Relaxed structures: amorphous Ge27Te37Se26S10

A learned potential made each cell by melting and quenching, and DFT then relaxed it at 0 K.

A cell of the glass, with its volume free (27 Ge, 10 S, 26 Se and 37 Te atoms), relaxed in r2SCAN+rVV10:
100
Lattice="14.7926 0 0 0 14.7926 0 0 0 14.7926" pbc="T T T"
Ge 10.703 10.989 0.017
Se 8.978 0.313 0.118
Ge 3.697 3.891 0.269
S 3.046 6.012 0.464
Te 5.306 9.025 0.578
Te 2.603 13.921 0.567
S 12.327 12.376 0.703
Te 13.217 6.365 1.214
Se 11.655 2.089 1.44
Se 8.929 11.458 1.546
Ge 9.987 3.726 1.738
Te 7.529 7.89 1.749
Ge 3.602 0.807 2.317
Te 0.187 4.434 2.35
Ge 8.414 0.709 2.414
Se 3.834 3.149 2.547
S 8.078 2.893 2.635
Te 2.66 9.814 2.646
Te 14.01 9.059 2.752
Te 6.003 14.369 2.811
Te 11.186 9.205 2.98
Ge 12.813 3.295 3.158
Te 6.336 5.979 3.304
Te 11.086 5.267 3.551
Te 0.515 11.491 3.597
Se 9.943 14.295 3.788
Te 6.656 10.908 3.987
Te 2.565 7.62 4.309
Te 2.175 14.787 4.353
Se 13.205 1.798 4.947
Te 10.884 11.104 4.996
Te 5.137 7.472 5.277
Ge 11.031 0.888 5.419
Ge 5.698 14.387 5.516
Ge 8.528 10.204 5.661
Te 4.948 11.899 5.86
Te 13.885 12.676 5.927
S 9.963 2.757 6.062
Te 3.798 1.239 6.179
Te 8.511 7.69 6.442
Se 6.48 3.854 6.486
Ge 12.8 7.585 6.477
Se 7.631 14.699 6.832
Ge 8.063 2.231 7.168
Se 0.287 7.124 7.326
Te 12.859 10.302 7.375
Te 11.617 14.089 7.355
Se 1.066 3.029 7.48
Se 2.45 10.305 7.586
Se 8.272 11.275 7.783
Te 2.455 12.855 7.893
S 3.721 5.74 8.069
Ge 0.365 9.283 8.327
Se 12.241 4.26 8.563
Ge 5.527 4.525 8.601
Ge 7.848 9.071 8.558
Se 11.654 7.938 8.724
Ge 2.607 4.037 9.021
S 5.663 8.884 9.021
Ge 10.852 1.965 9.116
S 8.522 2.466 9.307
Ge 14.295 3.366 9.254
S 4.43 2.835 9.606
Te 14.646 12.582 9.898
Se 7.134 5.564 9.998
Se 13.91 1.184 10.146
Se 5.868 14.194 10.113
Ge 3.661 13.319 10.261
Ge 12.601 6.248 10.38
Te 9.325 8.848 10.684
Ge 5.916 7.503 10.775
Te 0.887 8.58 10.828
Te 0.974 4.771 10.867
Te 6.957 12.18 11.133
Se 2.28 0.164 11.315
Se 10.305 5.808 11.324
Se 3.711 11.206 11.322
Te 12.284 12.377 11.364
Ge 1.327 11.074 11.464
Te 10.396 1.518 11.932
Se 3.89 7.206 11.908
Ge 12.989 1.643 12.287
Se 7.331 8.648 12.317
Te 13.11 8.561 12.565
Ge 10.915 4.047 12.726
S 13.149 3.778 12.997
S 9.707 11.966 12.996
Ge 3.308 0.779 13.393
Se 6.155 12.407 13.551
Ge 13.441 12.913 13.625
Te 5.83 1.1 13.826
Te 5.973 3.953 13.843
Se 2.033 2.731 13.852
Se 14.092 0.398 13.975
Te 0.316 7.151 14.01
Te 0.79 11.461 13.96
Ge 4.96 6.659 14.089
Te 10.902 8.419 14.4
Se 9.576 4.914 14.526
Ge 8.292 12.836 14.503

A cell of the glass, with its volume free (27 Ge, 10 S, 26 Se and 37 Te atoms), relaxed in r2SCAN+rVV10:
100
Lattice="14.9346 0 0 0 14.9346 0 0 0 14.9346" pbc="T T T"
Te 13.893 8.466 0.11
Se 0.172 12.642 0.305
Te 10.1 8.896 0.499
Ge 14.702 4.061 0.604
S 12.532 3.531 0.868
S 6.287 10.666 0.886
Ge 10.898 11.306 1.023
Se 3.976 13.955 1.098
S 0.632 2.072 1.194
Te 3.633 4.041 1.207
Se 12.269 14.897 1.362
Se 9.185 12.9 1.479
Ge 1.958 12.895 1.832
Ge 4.886 11.948 2.046
Ge 13.511 1.861 2.075
Ge 9.145 2.402 2.122
Se 0.076 5.893 2.078
Ge 13.755 13.204 2.198
Se 2.867 10.784 2.432
Ge 7.783 11.248 2.47
Se 6.839 2.093 2.557
Te 9.782 4.879 2.598
Ge 2.036 5.02 3.073
Te 12.282 11.353 3.252
Te 9.076 9.319 3.502
Te 3.711 6.863 3.792
Te 0.682 14.218 3.758
Te 10.426 0.937 3.919
Se 6.291 12.471 3.888
Te 7.556 5.774 4.121
Te 0.051 9.003 4.143
Te 13.613 2.676 4.554
Ge 7.097 3.241 4.619
Te 1.39 3.128 4.787
Te 4.196 0.433 5.329
Te 6.067 9.253 5.294
Ge 2.269 8.315 5.379
Te 11.584 5.476 5.589
Te 4.799 3.082 5.841
Se 3.657 10.255 5.926
Te 8.988 2.106 6.022
Te 0.348 11.945 6.127
Ge 13.644 8.684 6.401
Te 11.139 9.388 6.611
Te 6.213 7.01 6.881
Te 13.899 6.146 6.968
Se 12.353 14.699 7.301
Se 4.661 14.099 7.466
Te 9.7 5.598 7.643
Ge 14.549 13.83 7.79
Te 0.916 1.134 7.857
Te 1.845 7.6 7.943
Se 14.874 10.07 7.942
Te 3.384 5.31 8.268
Ge 4.145 9.209 8.329
Ge 3.124 0.264 8.938
Te 11.748 3.611 8.878
Te 10.826 7.912 8.894
S 10.456 11.942 9.116
S 3.157 11.122 9.389
Ge 11.926 13.607 9.356
Se 6.948 9.876 9.462
Se 4.373 2.198 9.571
Te 1.001 4.352 9.687
Se 14.124 12.996 9.987
Se 7.149 13.597 10.147
S 7.058 6.042 10.374
Te 13.664 2.086 10.567
Ge 9.385 13.047 10.747
Ge 6.337 8.095 10.907
Se 8.528 2.886 11.047
Se 3.955 7.925 11.001
S 10.843 14.725 10.987
Ge 2.731 3.009 11.086
Te 14.508 7.357 11.117
Te 12.922 9.618 11.088
Ge 10.705 3.91 11.209
Ge 6.899 11.5 11.238
Te 2.835 13.911 11.172
Ge 3.43 10.228 11.389
Se 10.523 6.186 12
Ge 8.175 6.27 12.326
Se 4.08 4.523 12.355
Te 1.681 1.095 12.537
Se 8.93 11.494 12.486
Se 12.291 2.845 12.615
Se 5.106 11.241 12.741
Se 1.574 10.526 12.831
S 7.379 8.298 12.881
Ge 7.666 2.871 13.249
Ge 0.808 8.295 13.269
Te 5.433 1.64 13.519
S 0.475 4.501 13.454
Ge 12.032 9.539 13.582
Se 12.057 11.962 14.003
Ge 2.546 5.169 14.083
Se 7.469 5.01 14.205
S 2.611 7.387 14.294
Te 7.058 14.426 14.414
Te 9.307 1.165 14.574

A cell of the glass, with its volume free (27 Ge, 10 S, 26 Se and 37 Te atoms), relaxed in r2SCAN+rVV10:
100
Lattice="14.7465 0 0 0 14.7465 0 0 0 14.7465" pbc="T T T"
Se 14.282 11.533 0.188
Ge 12.328 12.911 0.293
Se 13.344 0.344 0.429
Ge 4.622 7.926 0.684
Te 0.332 3.779 0.827
Te 5.904 2.48 1.129
Ge 8.142 3.897 1.065
Te 7.1 8.432 1.32
Te 13.377 5.845 1.406
Te 10.575 3.177 1.744
Te 0.433 7.889 1.697
Te 6.229 14.16 2.232
Ge 9.076 11.338 2.353
Te 2.041 0.819 2.548
Se 4.149 6.575 2.629
Te 11.032 13.081 2.602
Te 8.128 5.512 3.118
Ge 0.606 2.904 3.23
S 1.025 11.89 3.221
Se 10.136 9.269 3.303
Ge 12.583 10.55 3.616
S 3.673 10.059 3.703
Te 6.879 11.841 3.688
S 13.29 2.374 3.92
Se 8.881 1.522 4.143
Te 5.096 2.996 4.314
Se 1.468 4.765 4.434
Ge 4.47 8.097 4.408
Ge 1.546 13.78 4.376
Ge 5.408 0.371 4.537
Te 14.594 8.335 4.51
Ge 7.671 3.469 4.644
Ge 1.623 10.219 4.592
S 6.694 8.206 4.767
Se 14.162 13.732 5.446
Ge 10.249 9.63 5.712
Ge 13.675 1.267 5.829
S 11.969 10.978 5.862
Te 3.676 13.634 5.878
Te 7.648 0.062 6.022
Se 3.336 7.149 6.29
S 10.511 7.501 6.372
Ge 0.529 4.348 6.585
Se 11.472 1.226 6.659
Se 12.939 4.845 6.652
Se 8.46 10.764 6.75
Ge 6.809 9.053 6.817
Se 8.114 4.029 6.901
Se 1.564 10.801 6.913
Se 0.827 2.003 6.961
S 5.083 10.353 7.322
Ge 3.204 9.162 7.547
Te 4.332 2.711 7.615
Ge 6.904 2.127 7.675
Se 6.259 13.329 8.074
Se 7.309 7.352 8.387
Te 1.723 5.489 8.505
Ge 9.676 7.616 8.457
Se 10.06 13.165 8.722
Ge 11.69 0.151 8.766
Ge 12.975 5.321 8.994
Te 14.091 13.963 9.17
Te 14.109 7.603 9.42
Se 10.257 9.666 9.491
Ge 7.948 14.01 9.498
Se 7.775 1.627 9.826
Te 10.428 5.46 9.793
Se 2.79 8.579 9.812
Te 3.561 1.616 10.042
Se 14.351 3.678 10.138
Te 3.838 12.533 10.094
S 11.014 1.591 10.319
Te 5.764 5.047 10.521
Ge 12.068 8.67 10.715
Te 1.842 10.757 10.775
S 5.955 9.519 10.893
Ge 12.932 2.153 11.299
Te 3.422 3.966 11.493
Se 7.676 12.924 11.614
S 12.945 10.527 11.682
Ge 5.682 11.612 11.68
Te 14.183 14.668 11.852
Te 7.785 8.378 12.014
Te 11.126 7.11 12.625
Ge 6.554 6.107 12.779
Te 10.746 12.671 12.995
Se 12.072 3.344 13.144
Te 0.796 7.881 13.311
Te 3.257 1.09 13.367
Te 5.964 1.161 13.356
Se 8.486 4.951 13.72
Ge 13.591 9.636 13.652
Te 9.355 0.089 14.038
Se 4.56 5.971 14.037
Te 3.05 9.59 14.008
Te 2.717 13.165 14.228
Te 5.193 11.956 14.305
Ge 11.384 1.611 14.589
Se 11.668 8.709 14.648
Te 8.436 10.429 14.653

A cell of the glass, with its volume free (27 Ge, 10 S, 26 Se and 37 Te atoms), relaxed in r2SCAN+rVV10:
100
Lattice="14.6733 0 0 0 14.6733 0 0 0 14.6733" pbc="T T T"
S 7.025 12.934 0.544
Ge 8.859 3.289 0.822
Se 9.102 9.629 0.762
Ge 12.224 1.646 1.307
S 6.667 3.289 1.313
Te 1.927 11.232 1.362
Se 9.88 1.283 1.61
Ge 7.938 11.399 1.874
Te 13.265 3.88 2.132
S 9.409 5.042 2.131
Te 13.119 13.952 2.062
Se 6.005 6.931 2.252
Te 3.962 0.662 2.44
Se 2.521 4.261 2.633
Ge 7.242 4.952 2.728
Te 0.715 7.721 2.86
Te 9.647 8.386 2.935
Se 6.028 10.455 2.949
Se 9.458 12.498 3.345
Te 6.461 0.438 3.513
Ge 7.046 8.458 3.73
Te 13.067 10.731 3.794
Ge 2.843 2.392 4.082
Ge 10.534 10.587 4.236
Ge 1.855 5.837 4.277
S 0.856 1.38 4.445
Ge 13.984 2.989 4.47
Te 13.447 8.099 4.821
Se 6.62 4.256 4.893
Te 12.677 14.133 4.974
Te 3.132 13.176 5.086
Se 12.035 1.907 5.32
Te 8.603 2.695 5.277
Se 3.944 6.364 5.286
Se 10.001 6.361 5.55
Ge 5.602 13.719 5.549
S 3.913 2.543 6.003
Te 14.633 5.068 5.955
Te 2.672 9.823 6.033
S 6.851 11.882 5.962
Se 6.729 8.233 6.078
Se 10.21 10.186 6.568
Ge 9.028 8.138 6.736
Ge 9.041 4.594 6.989
Se 9.957 13.637 7.153
Se 6.086 0.159 7.641
Ge 2.272 3.161 7.583
Ge 7.683 13.085 7.631
Te 3.228 12.009 7.662
Te 3.553 6.128 7.794
Te 1.491 8.224 7.891
Te 0.831 0.536 8.012
Se 12.647 7.394 8.176
Te 14.191 10.988 8.24
Ge 10.106 1.212 8.369
S 10.765 4.335 8.424
Te 6.742 4.783 8.385
S 8.98 7.727 8.936
Te 12.82 0.966 9.135
Ge 10.811 6.425 9.244
Ge 11.732 13.165 9.4
S 8.031 11.897 9.513
Te 3.945 2.52 9.635
Ge 12.942 9.307 9.604
Se 5.78 8.743 9.723
Te 7.683 2.702 9.945
Te 14.466 4.352 10.433
Te 2.447 10.578 10.406
Ge 6.284 10.902 10.5
Se 10.362 0.305 10.641
Te 1.711 1.157 10.577
Te 10.776 10.09 10.823
Se 2.825 6.534 10.944
Se 4.382 12.226 11.096
S 14.304 8.464 11.208
Ge 3.939 8.613 11.27
Se 11.019 6.327 11.584
Ge 13.408 6.448 11.619
Te 14.047 12.784 11.578
Te 6.927 14.323 11.597
Ge 7.001 3.369 12.402
Se 7.517 10.358 12.515
Ge 12.118 11.369 12.625
Se 6.123 5.537 12.805
Ge 3.712 5.441 12.916
Ge 0.07 3.785 12.975
Se 9.266 3.535 13.192
Ge 8.063 12.58 13.23
Te 12.804 1.826 13.341
Te 5.812 1.277 13.517
Te 2.604 3.089 13.451
Te 4.841 8.798 13.743
Te 10.53 12.995 13.941
Ge 13.938 14.086 13.944
Te 13.947 5.996 14.118
Te 2.921 12.976 14.13
Te 0.601 9.588 14.272
Se 1.462 0.338 14.53
Se 3.148 7.06 14.603
Se 12.833 10.193 14.6

A cell of the glass, with its volume free (27 Ge, 10 S, 26 Se and 37 Te atoms), relaxed in r2SCAN+rVV10:
100
Lattice="14.6495 0 0 0 14.6495 0 0 0 14.6495" pbc="T T T"
Te 11.863 2.436 0.163
Se 9.113 14.229 0.203
Ge 3.392 14.45 0.311
S 5.111 8.069 0.471
Se 0.995 3.781 0.654
Se 6.677 11.395 0.903
Ge 9.017 11.939 0.868
Te 1.426 7.902 1.06
Te 2.998 11.926 1.061
Ge 7.012 9.032 1.194
Ge 0.419 1.317 1.314
Se 12.852 13.285 1.448
Te 10.672 6.174 1.648
Te 7.971 5.551 1.732
Te 7.944 2.786 1.826
Ge 3.731 7.681 2.225
Se 2.864 0.983 2.252
Ge 10.475 2.574 2.381
Te 14.426 6.121 2.455
Se 9.842 11.588 3.011
Te 3.713 5.239 3.129
S 7.753 8.484 3.193
Te 12.833 10.423 3.298
Te 1.615 12.731 3.439
Ge 12.535 14.559 3.448
S 10.441 0.689 3.577
Se 14.104 1.672 3.635
Te 11.383 4.549 3.772
Se 4.211 9.342 3.866
Te 6.193 0.038 3.978
Ge 7.747 10.672 4.124
Te 0.817 10.222 4.241
Te 5.758 5.619 4.966
Te 14.153 7.075 5.034
Te 11.782 8.496 5.05
Te 12.279 12.868 5.406
Te 1.902 3.507 5.543
Te 5.961 2.245 5.563
Se 8.466 2.742 5.736
Ge 4.716 7.884 5.678
Te 7.751 13.316 5.791
Se 9.32 10.2 6.132
Se 8.505 6.402 6.218
S 0.838 14.296 6.496
Se 2.564 7.52 6.686
Ge 9.014 0.733 6.931
Ge 11.488 0.196 6.979
S 5.89 9.285 6.979
Ge 7.998 8.549 7.141
Ge 0.732 1.783 7.163
Te 12.855 2.455 7.234
Ge 2.531 5.243 7.41
S 2.75 11.264 7.411
Te 4.278 0.327 7.82
Se 13.862 9.97 7.776
Ge 2.305 13.398 7.985
Te 11.522 5.442 8.249
Se 4.667 4.8 8.424
Ge 6.306 13.173 8.354
Ge 8.997 5.912 8.515
S 0.696 5.6 8.709
Ge 1.146 10.76 8.9
Se 7.808 0.514 9.03
Se 11.632 13.603 9.035
S 7.948 4.039 9.191
Se 1.753 1.986 9.384
Se 8.446 8.024 9.44
Te 8.647 11.382 9.74
Te 12.251 10.024 9.762
Se 0.986 12.883 9.96
Ge 0.709 3.955 10.197
Ge 12.847 0.759 10.415
Ge 11.437 4.176 10.546
Te 4.547 9.484 10.547
Ge 9.526 13.795 10.538
Se 10.675 1.98 10.711
Te 1.848 8.927 10.683
Ge 4.536 4.308 10.757
Te 12.864 7.562 10.842
S 4.906 2.12 10.971
Te 4.658 12.175 11.225
Ge 7.954 4.397 11.418
Se 13.547 4.174 11.743
Se 2.379 4.747 11.876
Se 9.969 5.58 11.889
Se 6.049 5.741 11.932
Te 7.229 11.514 12.111
Te 12.383 13.507 12.413
Se 8.021 2.447 12.779
Te 1.944 0.536 12.891
Ge 5.712 2.048 13.082
Te 1.834 10.654 13.217
Te 10.056 10.574 13.529
Te 13.221 7.846 13.642
Ge 2.464 2.976 13.706
Te 13.777 10.52 13.669
Te 8.809 8.107 14.133
Se 5.65 14.533 14.087
S 4.547 3.415 14.418
Ge 11.479 14.546 14.578

A cell of the glass, with its volume free (27 Ge, 10 S, 26 Se and 37 Te atoms), relaxed in r2SCAN+rVV10:
100
Lattice="14.7073 0 0 0 14.7073 0 0 0 14.7073" pbc="T T T"
Se 14.493 2.076 0.963
Ge 11.505 13.077 1.021
Se 4.064 14.698 1.098
Te 10.56 0.764 1.225
Te 7.868 12.121 1.151
Se 3.186 10.968 1.269
Te 6.657 7.346 1.372
Te 13.268 8.935 1.59
Te 0.981 7.531 1.731
Ge 5.021 3.919 2.264
Te 4.281 6.433 2.399
Te 7.621 3.757 2.652
Te 11.522 4.191 2.78
Se 0.901 13.884 2.796
Ge 13.434 2.443 3.035
Se 12.18 12.022 3.099
Ge 2.423 12.069 3.29
Te 7.717 0.224 3.36
Ge 7.219 8.26 3.737
Te 9.589 9.41 3.677
Te 3.875 2.195 3.856
Te 5.606 10.303 4.013
Te 9.15 12.655 3.981
Ge 13.714 13.563 4.139
Te 0.265 4.303 4.312
Te 4.39 13.446 4.398
S 12.779 0.882 4.519
Se 1.598 10.306 4.568
Te 13.012 7.684 4.904
Ge 3.581 8.748 5.169
Te 10.211 7.185 5.259
Te 10.83 3.898 5.443
Ge 2.388 3.333 5.644
Te 7.09 3.817 5.584
Se 7.179 6.848 5.571
Te 7.357 1.003 5.941
Te 7.188 11.325 6.184
Ge 13.248 4.25 6.477
Te 14.207 12.653 6.547
Se 1.451 1.381 6.641
Te 3.473 13.22 6.932
Se 2.905 5.166 7.124
S 10.971 10.554 7.19
Te 13.708 6.66 7.364
S 4.034 9.175 7.422
Ge 4.953 11.175 7.583
Se 10.456 14.26 7.643
Ge 11.959 12.469 7.845
Se 9.316 2.864 8.444
Ge 8.477 12.96 8.394
Se 4.73 1.973 8.465
Te 13.18 2.56 8.521
Se 8.027 8.721 8.629
Te 0.476 9.708 8.736
Ge 2.392 1.612 8.806
Ge 4.453 4.29 8.762
Se 6.38 5.662 8.768
Ge 10.08 9.775 9.081
S 7.358 14.477 9.676
Ge 8.073 4.348 9.827
Se 1.968 14.203 9.784
Se 5.425 11.72 9.86
Te 1.631 7.514 9.973
Te 14.161 4.591 10.089
S 11.531 8.481 10.126
Se 12.574 12.286 10.147
Ge 8.748 1.399 10.258
Ge 13.199 9.985 10.422
Ge 7.152 10.168 10.361
Ge 1.648 3.287 10.534
Se 9.263 11.512 10.559
S 9.515 5.848 10.67
Se 3.5 4.73 10.928
S 7.351 2.839 11.27
Te 2.559 9.678 11.482
Se 10.329 0.237 11.612
Te 6.399 8.125 11.736
Te 12.519 1.545 11.877
Ge 2.517 0.157 11.998
S 4.634 0.811 12.028
Se 1.197 2.073 12.571
Ge 9.053 5.736 12.874
Te 13.641 9.844 12.991
Se 2.102 12.859 13.164
Se 6.763 5.285 13.309
Te 4.285 8.761 13.384
Te 6.328 12.33 13.356
Se 10.016 3.806 13.866
Te 13.211 5.467 13.856
Te 1.035 6.49 13.896
Te 9.668 8.054 13.934
S 7.29 1.269 14.126
Ge 12.268 7.891 14.064
Ge 5.081 1.384 14.157
Ge 12.716 0.903 14.446
S 13.275 13.415 14.429
Ge 4.059 12.677 14.557
Se 4.247 3.536 14.701
Ge 7.741 3.464 14.674
Se 10.062 11.487 14.678
